Relaxed structures from a DFT study of Re on Si's site in SiO2 (P3221)

They can include metastable forms and reference structures, such as a clean host or a free molecule. Learned potentials proposed many of the starting structures, and made any amorphous part.

A periodic cell (O96ReSi47, charge +2, net moment 1 μB), relaxed in r2SCAN:
144
Lattice="-12.2978 4.2601 0 -2.4596 -12.7802 0 7.3787 4.2601 10.8319" pbc="T T T"
Si -3.616 -6.216 0.031
Si -10.998 -2.009 0.018
Si -8.538 2.222 0.021
O -4.596 -10.305 0.62
O -2.141 -6.009 0.642
O -4.614 -1.777 0.641
O -12 2.499 0.613
O -7.08 2.487 0.639
O -7.065 -5.994 0.663
O -9.542 -1.764 0.654
O -11.987 -5.774 0.918
O -9.541 -6.767 1.113
O -2.21 -11.146 1.247
O -4.605 -6.734 1.19
O -11.998 -2.549 1.173
O -7.074 -2.505 1.164
O -2.16 -2.504 1.183
O -9.551 1.749 1.182
O -4.601 1.786 1.166
Si -6.07 -6.509 1.831
Si -1.154 -6.534 1.811
Si -8.524 -2.252 1.813
Si -3.633 -2.294 1.815
Si -11.026 1.981 1.797
Si -6.07 2 1.808
Si -3.774 -10.804 1.895
Si -10.843 -6.539 1.981
O -1.704 -7.964 2.368
O -11.577 -7.892 2.395
O -6.591 -7.913 2.43
O -4.143 -3.686 2.45
O 0.732 -3.649 2.445
O -9.043 -3.641 2.462
O -6.573 0.615 2.454
O -1.76 0.574 2.476
O 1.318 -1.125 2.934
O -3.556 -9.677 2.993
O -1.084 -5.463 3.012
O -6.023 -5.416 3.017
O -3.602 -1.195 3.007
O -8.459 -1.135 2.98
O -6.028 3.137 2.955
O -10.785 -5.468 3.147
Si -7.544 -8.505 3.595
Si -2.608 -8.505 3.606
Si -5.077 -4.267 3.638
Si -0.171 -4.278 3.631
Si -7.52 0.011 3.618
Si -10.053 4.265 3.595
Si -9.893 -4.219 3.699
Si -2.688 -0.053 3.666
O -8.488 -7.333 4.194
O -3.53 -7.338 4.199
O -8.449 1.173 4.247
O 1.333 1.19 4.192
O -10.89 -3.111 4.294
O -5.997 -3.103 4.271
O -1.122 -3.147 4.278
O -3.592 1.134 4.269
O -9.106 3.674 4.745
O -1.674 -9.112 4.767
O -4.158 -4.875 4.825
O 0.794 -4.865 4.787
O -6.595 -0.601 4.796
O -1.712 -0.639 4.803
O -4.158 3.66 4.768
O -8.936 -4.806 4.854
Si -8.508 -6.262 5.413
Si -3.598 -6.267 5.413
Si 1.315 -6.238 5.445
Si -6.059 -1.981 5.426
Si -1.151 -2.017 5.431
Si -8.532 2.31 5.388
Si -3.633 2.278 5.415
Si 1.292 2.271 5.406
O -7.031 -6.121 6.035
O 0.325 -1.765 6.028
O -2.168 2.512 6.04
O 2.757 2.483 6.032
O -7.067 2.65 5.981
O -2.142 -6.023 6.053
O -9.518 -1.732 6.085
O -4.597 -1.737 6.079
O -4.572 -6.852 6.57
O 0.321 -6.749 6.609
O -7.042 -2.478 6.622
O -2.128 -2.492 6.636
O 2.804 -2.46 6.589
O -4.637 1.796 6.588
O 0.284 1.752 6.554
O -7.073 6.019 6.556
Si -6.11 2.095 7.149
Si -6.046 -6.655 7.184
Si -1.149 -6.519 7.231
Si -8.525 -2.288 7.22
Si -3.597 -2.249 7.233
Si 1.322 -2.249 7.206
Si -1.171 1.999 7.206
Si 3.763 1.987 7.199
O -6.755 0.692 7.668
O 0.814 -3.647 7.836
O -1.722 0.609 7.829
O 3.24 0.604 7.839
O -1.68 -7.9 7.869
O -9.033 -3.663 7.873
O -4.145 -3.648 7.855
O -4.135 4.776 7.859
O -5.978 -5.518 8.354
O 3.847 -5.452 8.443
O -1.092 -5.387 8.388
O 1.363 -1.146 8.386
O -6.059 3.094 8.412
O -1.089 3.102 8.384
O 3.827 3.105 8.366
O -3.57 -1.184 8.461
Si -5.004 -4.419 8.944
Si -7.635 0.113 8.851
Si 2.297 -8.539 9.019
Si -0.129 -4.25 9.002
Si -2.612 0.007 9.028
Si 2.3 0.01 9.012
Si -5.097 4.231 9.044
Si -0.157 4.252 9.025
O 1.37 -7.378 9.649
O -6.093 -3.245 9.594
O -1.052 -3.094 9.65
O 3.826 -3.128 9.723
O -3.567 1.128 9.682
O 1.366 1.155 9.651
O -6.019 5.405 9.651
O -1.109 5.402 9.658
O -6.388 -0.497 9.896
O -4.16 -4.885 10.217
O 0.814 -4.864 10.168
O -1.666 -0.596 10.192
O 3.246 -0.603 10.178
O -4.179 3.626 10.226
O 5.691 3.645 10.199
O 0.772 3.652 10.203
Si 1.291 -6.26 10.804
Re -6.051 -1.964 10.829
Si -1.113 -1.976 10.806
Si 6.202 2.247 10.831
Si 1.302 2.262 10.829

A periodic cell (O96ReSi47, charge +1, net moment 2 μB), relaxed in r2SCAN:
144
Lattice="-12.2978 4.2601 0 -2.4596 -12.7802 0 7.3787 4.2601 10.8319" pbc="T T T"
Si -8.487 -6.253 0.001
Re -13.446 -6.241 0.002
Si -3.63 -6.219 0.012
Si -11.004 -2.026 0.012
Si -1.168 -2.006 0.003
Si -8.535 2.243 0.008
O -4.592 -10.282 0.634
O -7.035 -5.997 0.642
O -2.152 -6.024 0.627
O -4.616 -1.779 0.638
O -11.998 2.502 0.628
O -7.075 2.493 0.633
O -11.818 -5.773 0.716
O -9.548 -1.77 0.652
O -9.468 -6.785 1.187
O -4.596 -6.748 1.192
O -12.001 -2.544 1.175
O -7.077 -2.499 1.16
O -2.161 -2.498 1.181
O -9.542 1.759 1.172
O -4.599 1.792 1.161
O -2.207 -11.095 1.362
Si -6.062 -6.517 1.825
Si -1.165 -6.545 1.799
Si -8.529 -2.254 1.81
Si -3.633 -2.292 1.814
Si -11.01 1.988 1.801
Si -6.067 2.002 1.799
Si -3.746 -10.782 1.907
Si -10.876 -6.496 1.889
O -1.708 -7.958 2.393
O -6.595 -7.911 2.435
O -11.606 -7.85 2.356
O -4.14 -3.686 2.45
O 0.757 -3.651 2.441
O -6.573 0.612 2.437
O -9.036 -3.643 2.46
O -1.802 0.607 2.483
O 1.342 -1.13 2.946
O -3.625 -9.645 3.028
O -6.016 -5.42 3.01
O -1.087 -5.449 2.985
O -3.609 -1.195 3.006
O -8.458 -1.134 2.974
O -6.022 3.124 2.96
O -10.818 -5.45 3.099
Si -7.54 -8.515 3.601
Si -2.628 -8.507 3.612
Si -5.079 -4.266 3.634
Si -0.163 -4.281 3.614
Si -7.513 0.011 3.607
Si -10.029 4.287 3.571
Si -9.909 -4.238 3.677
Si -2.702 -0.043 3.664
O -8.482 -7.36 4.223
O -3.522 -7.316 4.207
O -8.442 1.171 4.236
O 1.344 1.171 4.225
O -10.866 -3.108 4.301
O -6.007 -3.103 4.255
O -1.103 -3.137 4.256
O -3.626 1.108 4.304
O -9.053 3.687 4.702
O -1.695 -9.124 4.774
O -4.165 -4.864 4.83
O 0.789 -4.873 4.778
O -8.951 -4.832 4.829
O -6.582 -0.6 4.78
O -1.713 -0.637 4.79
O -4.147 3.645 4.768
Si -8.511 -6.269 5.418
Si -3.603 -6.254 5.421
Si -6.063 -1.985 5.419
Si -1.149 -2.012 5.414
Si -8.524 2.317 5.371
Si -3.642 2.265 5.434
Si 1.288 2.268 5.415
Si 1.322 -6.236 5.45
O -7.038 -6.109 6.046
O 0.318 -1.749 6.028
O -7.065 2.62 5.994
O -2.15 -6.004 6.068
O -4.6 -1.762 6.072
O -9.532 -1.701 6.124
O -2.172 2.486 6.056
O 2.75 2.498 6.05
O -4.581 -6.859 6.562
O 0.312 -6.756 6.597
O -7.061 -2.475 6.596
O -2.124 -2.505 6.606
O 2.788 -2.438 6.555
O 0.286 1.75 6.57
O -4.64 1.803 6.618
O -7.077 6.027 6.567
Si -6.046 -6.648 7.192
Si -1.15 -6.515 7.232
Si -8.518 -2.261 7.247
Si -3.591 -2.281 7.22
Si 1.321 -2.237 7.199
Si -1.17 1.985 7.223
Si 3.761 2 7.21
Si -6.121 2.07 7.18
O -6.737 0.673 7.72
O -4.097 -3.7 7.818
O 0.808 -3.632 7.833
O -1.684 -7.898 7.865
O -9.036 -3.651 7.87
O -1.702 0.595 7.856
O 3.245 0.616 7.856
O -4.142 4.776 7.853
O -5.956 -5.53 8.363
O -1.073 -5.392 8.394
O -3.554 -1.201 8.432
O 1.371 -1.136 8.382
O -6.077 3.106 8.417
O -1.09 3.101 8.389
O 3.829 3.119 8.376
O 3.885 -5.455 8.481
Si -5.012 -4.385 8.939
Si -7.595 0.107 8.946
Si 2.307 -8.526 9.024
Si -0.121 -4.245 9.007
Si -2.614 -0.022 9.037
Si 2.298 0.018 9.022
Si -5.099 4.229 9.042
Si -0.159 4.256 9.025
O -6.056 -3.217 9.494
O 1.355 1.168 9.643
O 1.381 -7.368 9.659
O -1.054 -3.104 9.664
O 3.765 -3.069 9.652
O -3.559 1.117 9.675
O -6.009 5.407 9.66
O -1.106 5.405 9.658
O -6.482 -0.347 10.102
O -4.145 -4.876 10.2
O 0.828 -4.855 10.167
O -1.674 -0.62 10.209
O 3.223 -0.577 10.212
O -4.176 3.612 10.213
O 5.697 3.646 10.199
O 0.776 3.66 10.201
Si 1.311 -6.246 10.814
Si 1.299 2.267 10.827

A periodic cell (O96ReSi47, net moment 1 μB), relaxed in r2SCAN:
144
Lattice="-12.2978 4.2601 0 -2.4596 -12.7802 0 7.3787 4.2601 10.8319" pbc="T T T"
Si -3.585 -6.266 0.013
Si -10.997 -2.009 0.005
Si -6.073 -2.005 0.003
Si -1.174 -2.02 0
Si -8.564 2.268 0.001
O -9.537 -1.752 0.642
O -12.003 2.463 0.621
O -7.097 2.527 0.62
O -4.584 -10.352 0.663
O -7.102 -5.998 0.677
O -2.151 -5.971 0.687
O -4.619 -1.774 0.662
O -12.041 -5.547 0.955
O -9.619 -6.697 1.11
O -4.625 1.792 1.149
O -4.625 -6.752 1.151
O -11.984 -2.495 1.186
O -7.078 -2.505 1.164
O -2.166 -2.505 1.183
O -9.541 1.754 1.181
O -2.172 -11.306 1.386
Si -6.079 -6.526 1.807
Si -1.145 -6.527 1.823
Si -3.632 -2.302 1.828
Si -8.534 -2.249 1.807
Si -11.011 1.99 1.804
Si -6.091 2.02 1.78
Si -3.665 -10.87 1.888
Si -11.002 -6.39 1.884
O -6.601 -7.925 2.417
O -1.698 -7.928 2.405
O -11.621 -7.808 2.359
O -4.134 -3.707 2.445
O -6.601 0.628 2.414
O -9.047 -3.635 2.456
O 0.772 -3.647 2.466
O -1.814 0.57 2.52
O 1.332 -1.122 2.939
O -3.551 -9.698 2.992
O -1.061 -5.45 3.028
O -6.01 -5.44 3.002
O -3.621 -1.222 3.034
O -8.465 -1.128 2.971
O -6.041 3.133 2.951
O -10.779 -5.465 3.186
Si -10.042 4.311 3.546
Si -7.552 -8.509 3.586
Si -2.611 -8.532 3.593
Si -5.069 -4.292 3.631
Si -0.148 -4.271 3.64
Si -7.515 0.015 3.599
Si -9.89 -4.227 3.699
Si -2.723 -0.058 3.69
O -3.534 -7.365 4.207
O -8.476 -7.34 4.206
O -5.989 -3.123 4.249
O 1.323 1.161 4.247
O -10.833 -3.081 4.32
O -1.108 -3.132 4.261
O -3.653 1.098 4.315
O -8.43 1.17 4.253
O -6.563 -0.615 4.742
O -4.156 3.648 4.748
O -9.064 3.695 4.672
O -1.669 -9.112 4.771
O -4.16 -4.904 4.822
O -8.899 -4.795 4.842
O 0.8 -4.849 4.816
O -1.767 -0.654 4.845
Si -8.494 -6.253 5.405
Si -3.603 -6.297 5.416
Si -6.061 -1.996 5.405
Si -1.189 -2.035 5.444
Si -8.53 2.343 5.36
Si -3.655 2.274 5.425
Si 1.294 2.276 5.414
Si 1.339 -6.219 5.475
O -7.016 -6.127 6.026
O -2.18 2.507 6.033
O -7.074 2.688 5.977
O -2.154 -6.031 6.071
O -4.607 -1.762 6.069
O 0.275 -1.762 6.059
O 2.756 2.499 6.052
O -9.527 -1.679 6.16
O 2.77 -2.409 6.536
O -4.578 -6.901 6.559
O 0.314 -6.756 6.602
O -2.166 -2.579 6.612
O -7.072 -2.492 6.563
O -4.655 1.836 6.613
O 0.287 1.787 6.578
O -7.066 6.045 6.553
Si -6.045 -6.677 7.185
Si -1.146 -6.515 7.239
Si -3.625 -2.295 7.238
Si 1.312 -2.237 7.202
Si -1.18 2.014 7.206
Si 3.773 2.003 7.204
Si -6.148 2.088 7.157
Si -8.5 -2.258 7.268
O -6.808 0.696 7.613
O -1.709 0.624 7.825
O 3.26 0.614 7.844
O -4.172 4.745 7.822
O -1.672 -7.895 7.885
O -9.046 -3.654 7.863
O -4.191 -3.671 7.863
O 0.822 -3.629 7.858
O -5.967 -5.585 8.362
O -1.062 -5.386 8.394
O -3.525 -1.183 8.406
O 1.367 -1.126 8.374
O -6.096 3.087 8.428
O -1.108 3.127 8.377
O 3.833 3.113 8.377
O 3.928 -5.463 8.49
Si -7.441 0.041 8.943
Si 2.31 -8.527 9.024
Si -5.136 -4.36 8.972
Si -0.11 -4.247 9.03
Si -2.61 0.002 9.014
Si 2.327 -0.001 9.013
Si -5.113 4.218 9.032
Si -0.164 4.261 9.032
O -6.279 -3.298 9.462
O -6.025 5.398 9.65
O 1.375 -7.38 9.663
O 3.925 -3.174 9.738
O -1.052 -3.116 9.688
O -3.535 1.148 9.662
O 1.399 1.143 9.669
O -1.103 5.408 9.669
O -6.16 -0.434 9.83
O -4.219 -4.878 10.199
O 0.848 -4.868 10.178
O -1.633 -0.589 10.155
O 3.269 -0.646 10.156
O -4.172 3.627 10.202
O 0.769 3.635 10.194
O 5.687 3.63 10.201
Si 1.33 -6.263 10.83
Re -6.107 -2.046 10.825
Si -1.164 -1.975 10.828
